Relaxed crystal structures

ReC (Pm-3m), relaxed in r2SCAN:
{"group": "Pm-3m", "cell": {"a": 4.11}, "sites": [["Re", "3c", 0, 0.5, 0.5], ["C", "3d", 0.5, 0, 0]]}

W8C7 (P-6m2), relaxed in r2SCAN:
{"group": "P-6m2", "cell": {"a": 5.79, "c": 5.701}, "sites": [["W", "6n", 0.1666, 0.8334, 0.2538], ["W", "2i", "2/3", "1/3", 0.2474], ["C", "1b", 0, 0, 0.5], ["C", "3j", 0.4991, 0.5009, 0], ["C", "3k", 0.4979, 0.5021, 0.5]]}

W18C19 (P-6), relaxed in r2SCAN:
{"group": "P-6", "cell": {"a": 12.704, "c": 2.833}, "sites": [["W", "3j", 0.0527, 0.6314, 0], ["W", "3j", 0.1057, 0.2623, 0], ["W", "3j", 0.2103, 0.5265, 0], ["W", "3j", 0.2618, 0.158, 0], ["W", "3j", 0.4218, 0.0528, 0], ["W", "3j", 0.5263, 0.3155, 0], ["C", "1d", "1/3", "2/3", 0.5], ["C", "3k", 0.3867, 0.2983, 0.5], ["C", "3k", 0.439, 0.9298, 0.5], ["C", "3k", 0.5442, 0.1932, 0.5], ["C", "3k", 0.5957, 0.8237, 0.5], ["C", "3k", 0.7536, 0.7183, 0.5], ["C", "3k", 0.8391, 0.9798, 0.5]]}

W26C27 (P-6m2), relaxed in r2SCAN:
{"group": "P-6m2", "cell": {"a": 8.74, "c": 8.467}, "sites": [["W", "1c", "1/3", "2/3", 0], ["W", "1e", "2/3", "1/3", 0], ["W", "6l", 0.3281, -0.0033, 0], ["W", "2g", 0, 0, 0.3236], ["W", "2h", "1/3", "2/3", 0.3329], ["W", "2i", "2/3", "1/3", 0.3334], ["W", "12o", 0.3329, -0.0009, 0.3334], ["C", "6n", 0.1168, 0.8832, 0.173], ["C", "6n", 0.4454, 0.5546, 0.1652], ["C", "6n", 0.7782, 0.2218, 0.1655], ["C", "3k", 0.11, 0.89, 0.5], ["C", "3k", 0.4441, 0.5559, 0.5], ["C", "3k", 0.7779, 0.2221, 0.5]]}

W26C27H (Amm2), no spin, relaxed in r2SCAN:
{"group": "Amm2", "cell": {"a": 2.835, "b": 26.235, "c": 15.152}, "sites": [["W", "2a", 0, 0, 0.3333], ["W", "2a", 0, 0, 0.6652], ["W", "4d", 0, 0.0559, 0.1655], ["W", "4d", 0, 0.0557, 0.4995], ["W", "4d", 0, 0.0553, 0.8311], ["W", "4d", 0, 0.111, 0.0009], ["W", "4d", 0, 0.1111, 0.3331], ["W", "4d", 0, 0.1112, 0.6661], ["W", "4d", 0, 0.1671, 0.1664], ["W", "4d", 0, 0.1667, 0.4995], ["W", "4d", 0, 0.1667, 0.8328], ["W", "4d", 0, 0.2224, -0.0005], ["W", "4d", 0, 0.2222, 0.333], ["W", "4d", 0, 0.2221, 0.6662], ["C", "2b", 0.5, 0, 0.8813], ["C", "2b", 0.5, 0, 0.2226], ["C", "2b", 0.5, 0, 0.5547], ["C", "4e", 0.5, 0.0645, 0.064], ["C", "4e", 0.5, 0.0556, 0.3887], ["C", "4e", 0.5, 0.0556, 0.7214], ["C", "4e", 0.5, 0.1105, 0.8877], ["C", "4e", 0.5, 0.1113, 0.2225], ["C", "4e", 0.5, 0.1112, 0.555], ["C", "4e", 0.5, 0.1675, 0.0552], ["C", "4e", 0.5, 0.1667, 0.3886], ["C", "4e", 0.5, 0.1667, 0.7218], ["C", "4e", 0.5, 0.2223, 0.8883], ["C", "4e", 0.5, 0.2224, 0.2219], ["C", "4e", 0.5, 0.2221, 0.5552], ["H", "2b", 0.5, 0, 0.9533]]}

W35C37 (P3m1), relaxed in r2SCAN:
{"group": "P3m1", "cell": {"a": 8.717, "c": 11.371}, "sites": [["C", "1a", 0, 0, 0.086], ["W", "1b", "1/3", "2/3", -0.0056], ["W", "1c", "2/3", "1/3", -0.0057], ["W", "6e", 0.3311, -0.0011, -0.0071], ["W", "1a", 0, 0, 0.2627], ["W", "1b", "1/3", "2/3", 0.2437], ["W", "1c", "2/3", "1/3", 0.2442], ["W", "6e", 0.3323, 0.0009, 0.2445], ["W", "1a", 0, 0, 0.5022], ["W", "1b", "1/3", "2/3", 0.4945], ["W", "1c", "2/3", "1/3", 0.4946], ["W", "6e", 0.3339, 0.0001, 0.4958], ["W", "1a", 0, 0, 0.7539], ["W", "1b", "1/3", "2/3", 0.7449], ["W", "1c", "2/3", "1/3", 0.7444], ["W", "6e", 0.3333, -0.0012, 0.745], ["C", "3d", 0.1004, 0.8996, 0.1165], ["C", "3d", 0.4456, 0.5544, 0.1183], ["C", "3d", 0.7783, 0.2217, 0.1181], ["C", "3d", 0.1119, 0.8881, 0.3737], ["C", "3d", 0.4447, 0.5553, 0.369], ["C", "3d", 0.7777, 0.2223, 0.3683], ["C", "3d", 0.1114, 0.8886, 0.6218], ["C", "3d", 0.4441, 0.5559, 0.6195], ["C", "3d", 0.7776, 0.2224, 0.6189], ["C", "3d", 0.1159, 0.8841, 0.8649], ["C", "3d", 0.445, 0.555, 0.8701], ["C", "3d", 0.7779, 0.2221, 0.8702]]}

W35C37H (P3m1), no spin, relaxed in r2SCAN:
{"group": "P3m1", "cell": {"a": 8.728, "c": 11.361}, "sites": [["H", "1a", 0, 0, -0.018], ["C", "1a", 0, 0, 0.0768], ["W", "1b", "1/3", "2/3", -0.0058], ["W", "1c", "2/3", "1/3", -0.0055], ["W", "6e", 0.3328, -0.0008, -0.0069], ["W", "1a", 0, 0, 0.2577], ["W", "1b", "1/3", "2/3", 0.2438], ["W", "1c", "2/3", "1/3", 0.2446], ["W", "6e", 0.3326, 0.0008, 0.2447], ["W", "1a", 0, 0, 0.5004], ["W", "1b", "1/3", "2/3", 0.4945], ["W", "1c", "2/3", "1/3", 0.4947], ["W", "6e", 0.3337, 0.0002, 0.4955], ["W", "1a", 0, 0, 0.7535], ["W", "1b", "1/3", "2/3", 0.7445], ["W", "1c", "2/3", "1/3", 0.7442], ["W", "6e", 0.3333, -0.0013, 0.7448], ["C", "3d", 0.1046, 0.8954, 0.1191], ["C", "3d", 0.4454, 0.5546, 0.1185], ["C", "3d", 0.7784, 0.2216, 0.1178], ["C", "3d", 0.1114, 0.8886, 0.3723], ["C", "3d", 0.4446, 0.5554, 0.369], ["C", "3d", 0.7776, 0.2224, 0.3685], ["C", "3d", 0.1111, 0.8889, 0.6214], ["C", "3d", 0.4441, 0.5559, 0.6193], ["C", "3d", 0.7776, 0.2224, 0.619], ["C", "3d", 0.1168, 0.8832, 0.865], ["C", "3d", 0.4449, 0.5551, 0.8698], ["C", "3d", 0.778, 0.222, 0.8704]]}

W35C37 (Cm), relaxed in r2SCAN:
{"group": "Cm", "cell": {"a": 15.182, "b": 8.711, "c": 11.34, "beta": 89.91}, "sites": [["C", "2a", 0.93, 0, 0.09], ["W", "2a", 0.3337, 0, 0.0026], ["W", "2a", 0.6653, 0, 0.0025], ["W", "4b", -0.0012, 0.3309, -0.0001], ["W", "4b", 0.332, 0.3332, 1.0012], ["W", "4b", 0.6664, 0.3369, 0.0032], ["W", "2a", 0.0056, 0, 0.2568], ["W", "2a", 0.3349, 0, 0.2525], ["W", "2a", 0.6655, 0, 0.2533], ["W", "4b", 0.0002, 0.3309, 0.2527], ["W", "4b", 0.3322, 0.3333, 0.2541], ["W", "4b", 0.6682, 0.3332, 0.2534], ["W", "2a", 0.001, 0, 0.5055], ["W", "2a", 0.3341, 0, 0.5029], ["W", "2a", 0.6667, 0, 0.5031], ["W", "4b", 0.0003, 0.333, 0.5029], ["W", "4b", 0.3339, 0.3339, 0.5036], ["W", "4b", 0.6673, 0.3331, 0.5038], ["W", "2a", 0.001, 0, 0.762], ["W", "2a", 0.3336, 0, 0.7528], ["W", "2a", 0.6666, 0, 0.7526], ["W", "4b", -0.0004, 0.3337, 0.7525], ["W", "4b", 0.3338, 0.3325, 0.753], ["W", "4b", 0.6674, 0.3339, 0.7531], ["C", "2a", 0.1186, 0, 0.135], ["C", "2a", 0.4459, 0, 0.1258], ["C", "2a", 0.7726, 0, 0.129], ["C", "4b", 0.1098, 0.3316, 0.1263], ["C", "4b", 0.4427, 0.3424, 0.1259], ["C", "4b", 0.7784, 0.3321, 0.1272], ["C", "2a", 0.1122, 0, 0.3795], ["C", "2a", 0.4456, 0, 0.3765], ["C", "2a", 0.7772, 0, 0.3777], ["C", "4b", 0.1107, 0.3334, 0.3777], ["C", "4b", 0.4454, 0.3343, 0.3783], ["C", "4b", 0.7785, 0.3328, 0.3776], ["C", "2a", 0.1114, 0, 0.6291], ["C", "2a", 0.4445, 0, 0.6273], ["C", "2a", 0.778, 0, 0.6271], ["C", "4b", 0.1113, 0.3334, 0.627], ["C", "4b", 0.4451, 0.3342, 0.629], ["C", "4b", 0.7784, 0.3335, 0.6276], ["C", "2a", 0.1178, 0, 0.8739], ["C", "2a", 0.4449, 0, 0.878], ["C", "2a", 0.7768, 0, 0.878], ["C", "4b", 0.1105, 0.3326, 0.8785], ["C", "4b", 0.4416, 0.3262, 0.873], ["C", "4b", 0.7776, 0.3327, 0.8785]]}

W33C46 (P321), relaxed in r2SCAN:
{"group": "P321", "cell": {"a": 5.033, "c": 35.007}, "sites": [["C", "2c", 0, 0, 0.023], ["C", "6g", 0.5012, 0.0018, 0.0239], ["C", "2d", "1/3", "2/3", 0.0376], ["C", "6g", 0.8333, 0.667, 0.0364], ["W", "6g", 0.3357, -0.0174, 0.0955], ["W", "6g", 0.3336, 0.0005, 0.1757], ["W", "6g", 0.3335, 0.0002, 0.2569], ["W", "6g", 0.3333, -0.0001, 0.3379], ["W", "6g", 0.3334, 0.0001, 0.419], ["W", "3f", 0.3333, 0, 0.5], ["C", "6g", 0.6744, 0.0065, 0.1345], ["C", "6g", 0.6673, 0.0006, 0.216], ["C", "6g", 0.6667, 0, 0.2972], ["C", "6g", 0.6666, -0.0001, 0.3783], ["C", "6g", 0.6666, 0, 0.4594]]}

W35C37 (Amm2), relaxed in r2SCAN:
{"group": "Amm2", "cell": {"a": 11.303, "b": 8.768, "c": 15.158}, "sites": [["C", "2a", 0, 0, 0.078], ["W", "2a", 0, 0, 0.3341], ["W", "2a", 0, 0, 0.668], ["W", "4d", 0, 0.3317, 1.0001], ["W", "4d", 0, 0.3333, 0.3377], ["W", "4d", 0, 0.3237, 0.6723], ["W", "4c", 0.2447, 0, -0.0029], ["W", "4c", 0.2502, 0, 0.3326], ["W", "4c", 0.2505, 0, 0.6669], ["W", "8f", 0.2499, 0.3337, -0.0006], ["W", "8f", 0.2502, 0.332, 0.3333], ["W", "8f", 0.2489, 0.3324, 0.6666], ["W", "2b", 0.5, 0, -0.0001], ["W", "2b", 0.5, 0, 0.3329], ["W", "2b", 0.5, 0, 0.6668], ["W", "4e", 0.5, 0.333, 0], ["W", "4e", 0.5, 0.3333, 0.3332], ["W", "4e", 0.5, 0.334, 0.6661], ["C", "4c", 0.1198, 0, 0.1089], ["C", "4c", 0.1235, 0, 0.4455], ["C", "4c", 0.1244, 0, 0.7794], ["C", "8f", 0.1244, 0.3342, 0.1119], ["C", "8f", 0.1305, 0.3237, 0.4415], ["C", "8f", 0.1246, 0.3315, 0.7789], ["C", "4c", 0.3719, 0, 0.1095], ["C", "4c", 0.3752, 0, 0.444], ["C", "4c", 0.3762, 0, 0.7775], ["C", "8f", 0.375, 0.3328, 0.1115], ["C", "8f", 0.3747, 0.3337, 0.4444], ["C", "8f", 0.375, 0.3337, 0.7773]]}

W35C36 (Cm), relaxed in r2SCAN:
{"group": "Cm", "cell": {"a": 15.168, "b": 8.694, "c": 11.345, "beta": 89.92}, "sites": [["C", "2a", 0.93, 0, 0.09], ["W", "2a", 0.3322, 0, 0.0036], ["W", "2a", 0.6636, 0, 0.0036], ["W", "4b", -0.0019, 0.3303, 0.0011], ["W", "4b", 0.3312, 0.3334, 0.002], ["W", "4b", 0.6662, 0.3363, 0.0065], ["W", "2a", 0.0034, 0, 0.2586], ["W", "2a", 0.333, 0, 0.2537], ["W", "2a", 0.664, 0, 0.2541], ["W", "4b", -0.0015, 0.331, 0.2539], ["W", "4b", 0.3308, 0.3334, 0.2551], ["W", "4b", 0.6663, 0.3335, 0.2542], ["W", "2a", -0.0006, 0, 0.5061], ["W", "2a", 0.3325, 0, 0.5037], ["W", "2a", 0.6652, 0, 0.5043], ["W", "4b", -0.0012, 0.3328, 0.504], ["W", "4b", 0.3322, 0.3339, 0.5048], ["W", "4b", 0.6657, 0.3333, 0.5048], ["W", "2a", -0.0019, 0, 0.7591], ["W", "2a", 0.3316, 0, 0.7541], ["W", "2a", 0.6649, 0, 0.7541], ["W", "4b", -0.0016, 0.3331, 0.7539], ["W", "4b", 0.3322, 0.3325, 0.7545], ["W", "4b", 0.6658, 0.3344, 0.7526], ["C", "2a", 0.1153, 0, 0.1338], ["C", "2a", 0.4439, 0, 0.1273], ["C", "2a", 0.7712, 0, 0.1299], ["C", "4b", 0.1083, 0.3318, 0.1282], ["C", "4b", 0.4416, 0.3426, 0.1268], ["C", "4b", 0.7769, 0.3313, 0.1277], ["C", "2a", 0.1106, 0, 0.3805], ["C", "2a", 0.4438, 0, 0.3777], ["C", "2a", 0.7756, 0, 0.3789], ["C", "4b", 0.109, 0.3331, 0.3792], ["C", "4b", 0.4436, 0.334, 0.3797], ["C", "4b", 0.7767, 0.3328, 0.3788], ["C", "2a", 0.1099, 0, 0.6311], ["C", "2a", 0.4429, 0, 0.6285], ["C", "2a", 0.7766, 0, 0.6285], ["C", "4b", 0.1104, 0.3329, 0.6292], ["C", "4b", 0.4431, 0.3348, 0.6305], ["C", "4b", 0.7767, 0.333, 0.6294], ["C", "2a", 0.4433, 0, 0.8793], ["C", "2a", 0.7752, 0, 0.8796], ["C", "4b", 0.1097, 0.3293, 0.8798], ["C", "4b", 0.4413, 0.3295, 0.8738], ["C", "4b", 0.7746, 0.3342, 0.8796]]}

W9C10 (P-6), no spin, relaxed in r2SCAN:
{"group": "P-6", "cell": {"a": 12.616, "c": 2.837}, "sites": [["W", "3j", 0.0525, 0.6332, 0], ["W", "3j", 0.1034, 0.2586, 0], ["W", "3j", 0.2101, 0.525, 0], ["W", "3j", 0.2587, 0.1549, 0], ["W", "3j", 0.4207, 0.0524, 0], ["W", "3j", 0.5247, 0.3147, 0], ["C", "1d", "1/3", "2/3", 0.5], ["C", "3k", 0.3832, 0.2956, 0.5], ["C", "3k", 0.4392, 0.93, 0.5], ["C", "3k", 0.5439, 0.1924, 0.5], ["C", "3k", 0.5995, 0.8255, 0.5], ["C", "3k", 0.7557, 0.7211, 0.5], ["C", "3k", 0.8754, 0.9845, 0.5], ["C", "1b", 0, 0, 0.5]]}

W26C27 (Amm2), relaxed in r2SCAN:
{"group": "Amm2", "cell": {"a": 2.838, "b": 25.971, "c": 15.185}, "sites": [["W", "2a", 0, 0, 0.3333], ["W", "2a", 0, 0, 0.6615], ["W", "4d", 0, 0.0553, 0.1669], ["W", "4d", 0, 0.0561, 0.497], ["W", "4d", 0, 0.0526, 0.8267], ["W", "4d", 0, 0.1076, -0.0044], ["W", "4d", 0, 0.1116, 0.3307], ["W", "4d", 0, 0.1113, 0.6625], ["W", "4d", 0, 0.1659, 0.1631], ["W", "4d", 0, 0.1679, 0.4964], ["W", "4d", 0, 0.1648, 0.83], ["W", "4d", 0, 0.22, -0.0036], ["W", "4d", 0, 0.2232, 0.3297], ["W", "4d", 0, 0.2226, 0.6628], ["C", "2b", 0.5, 0, 0.0526], ["C", "2b", 0.5, 0, 0.2246], ["C", "2b", 0.5, 0, 0.5518], ["C", "4e", 0.5, 0.0518, 0.0543], ["C", "4e", 0.5, 0.0561, 0.387], ["C", "4e", 0.5, 0.0555, 0.7181], ["C", "4e", 0.5, 0.1068, 0.8865], ["C", "4e", 0.5, 0.1108, 0.22], ["C", "4e", 0.5, 0.112, 0.5522], ["C", "4e", 0.5, 0.164, 0.0513], ["C", "4e", 0.5, 0.1677, 0.3858], ["C", "4e", 0.5, 0.1665, 0.7192], ["C", "4e", 0.5, 0.2204, 0.8849], ["C", "4e", 0.5, 0.222, 0.2186], ["C", "4e", 0.5, 0.2238, 0.5519]]}

W35C37 (Cm), relaxed in LDA:
{"group": "Cm", "cell": {"a": 15.03, "b": 8.627, "c": 11.243, "beta": 89.92}, "sites": [["C", "2a", 0.93, 0, 0.09], ["W", "2a", 0.3341, 0, 0.0024], ["W", "2a", 0.6658, 0, 0.0023], ["W", "4b", -0.0006, 0.3309, 0], ["W", "4b", 0.3326, 0.3335, 0.0012], ["W", "4b", 0.6665, 0.3367, 0.0029], ["W", "2a", 0.0056, 0, 0.2561], ["W", "2a", 0.3351, 0, 0.2522], ["W", "2a", 0.666, 0, 0.253], ["W", "4b", 0.0005, 0.331, 0.2523], ["W", "4b", 0.3328, 0.3332, 0.2539], ["W", "4b", 0.6685, 0.3331, 0.2532], ["W", "2a", 0.0014, 0, 0.505], ["W", "2a", 0.3345, 0, 0.5027], ["W", "2a", 0.6671, 0, 0.5029], ["W", "4b", 0.0007, 0.3329, 0.5027], ["W", "4b", 0.3343, 0.3339, 0.5034], ["W", "4b", 0.6677, 0.3331, 0.5036], ["W", "2a", 0.0014, 0, 0.7614], ["W", "2a", 0.334, 0, 0.7527], ["W", "2a", 0.667, 0, 0.7524], ["W", "4b", 0, 0.3337, 0.7524], ["W", "4b", 0.3342, 0.3326, 0.7528], ["W", "4b", 0.6679, 0.3338, 0.7528], ["C", "2a", 0.1188, 0, 0.1341], ["C", "2a", 0.4463, 0, 0.1257], ["C", "2a", 0.7733, 0, 0.1287], ["C", "4b", 0.1104, 0.3319, 0.1263], ["C", "4b", 0.4433, 0.3412, 0.1259], ["C", "4b", 0.7787, 0.3322, 0.127], ["C", "2a", 0.1126, 0, 0.3794], ["C", "2a", 0.4459, 0, 0.3764], ["C", "2a", 0.7776, 0, 0.3776], ["C", "4b", 0.1111, 0.3333, 0.3776], ["C", "4b", 0.4457, 0.3342, 0.3782], ["C", "4b", 0.7789, 0.3328, 0.3775], ["C", "2a", 0.1117, 0, 0.629], ["C", "2a", 0.4449, 0, 0.6273], ["C", "2a", 0.7784, 0, 0.6271], ["C", "4b", 0.1116, 0.3334, 0.6269], ["C", "4b", 0.4456, 0.3343, 0.629], ["C", "4b", 0.7788, 0.3335, 0.6275], ["C", "2a", 0.1181, 0, 0.8739], ["C", "2a", 0.4452, 0, 0.8777], ["C", "2a", 0.7772, 0, 0.8777], ["C", "4b", 0.111, 0.3328, 0.8781], ["C", "4b", 0.442, 0.3263, 0.8734], ["C", "4b", 0.778, 0.3328, 0.8783]]}

W35C37 (P-6m2), relaxed in r2SCAN:
{"group": "P-6m2", "cell": {"a": 17.415, "c": 2.837}, "sites": [["W", "6l", 0.1637, 0.0002, 0], ["W", "6l", 0.3317, -0.0002, 0], ["W", "3j", 0.4999, 0.5001, 0], ["W", "3j", 0.1658, 0.8342, 0], ["W", "3j", 0.8337, 0.1663, 0], ["W", "1c", "1/3", "2/3", 0], ["W", "1e", "2/3", "1/3", 0], ["W", "6l", 0.4996, 0.1664, 0], ["W", "6l", 0.1665, 0.4996, 0], ["C", "1b", 0, 0, 0.5], ["C", "3k", 0.0493, 0.9507, 0.5], ["C", "3k", 0.2217, 0.7783, 0.5], ["C", "3k", 0.3889, 0.6111, 0.5], ["C", "3k", 0.5555, 0.4445, 0.5], ["C", "3k", 0.7223, 0.2777, 0.5], ["C", "3k", 0.8897, 0.1103, 0.5], ["C", "6m", 0.0548, 0.2752, 0.5], ["C", "6m", 0.0554, 0.4438, 0.5], ["C", "6m", 0.3882, 0.1109, 0.5]]}

W35C37 (P-6m2), relaxed in r2SCAN:
{"group": "P-6m2", "cell": {"a": 2.916, "c": 101.582}, "sites": [["W", "1a", 0, 0, 0], ["W", "2g", 0, 0, 0.0279], ["W", "2g", 0, 0, 0.0558], ["W", "2g", 0, 0, 0.0837], ["W", "2g", 0, 0, 0.1116], ["W", "2g", 0, 0, 0.1395], ["W", "2g", 0, 0, 0.1674], ["W", "2g", 0, 0, 0.1954], ["W", "2g", 0, 0, 0.2231], ["W", "2g", 0, 0, 0.2629], ["W", "2g", 0, 0, 0.2907], ["W", "2g", 0, 0, 0.3186], ["W", "2g", 0, 0, 0.3466], ["W", "2g", 0, 0, 0.3745], ["W", "2g", 0, 0, 0.4024], ["W", "2g", 0, 0, 0.4303], ["W", "2g", 0, 0, 0.4582], ["W", "2g", 0, 0, 0.4861], ["C", "2h", "1/3", "2/3", 0.014], ["C", "2h", "1/3", "2/3", 0.0419], ["C", "2h", "1/3", "2/3", 0.0698], ["C", "2h", "1/3", "2/3", 0.0977], ["C", "2h", "1/3", "2/3", 0.1256], ["C", "2h", "1/3", "2/3", 0.1535], ["C", "2h", "1/3", "2/3", 0.1814], ["C", "2h", "1/3", "2/3", 0.2092], ["C", "2h", "1/3", "2/3", 0.2364], ["C", "2h", "1/3", "2/3", 0.2496], ["C", "2h", "1/3", "2/3", 0.2769], ["C", "2h", "1/3", "2/3", 0.3046], ["C", "2h", "1/3", "2/3", 0.3326], ["C", "2h", "1/3", "2/3", 0.3605], ["C", "2h", "1/3", "2/3", 0.3884], ["C", "2h", "1/3", "2/3", 0.4163], ["C", "2h", "1/3", "2/3", 0.4442], ["C", "2h", "1/3", "2/3", 0.4721], ["C", "1d", "1/3", "2/3", 0.5]]}
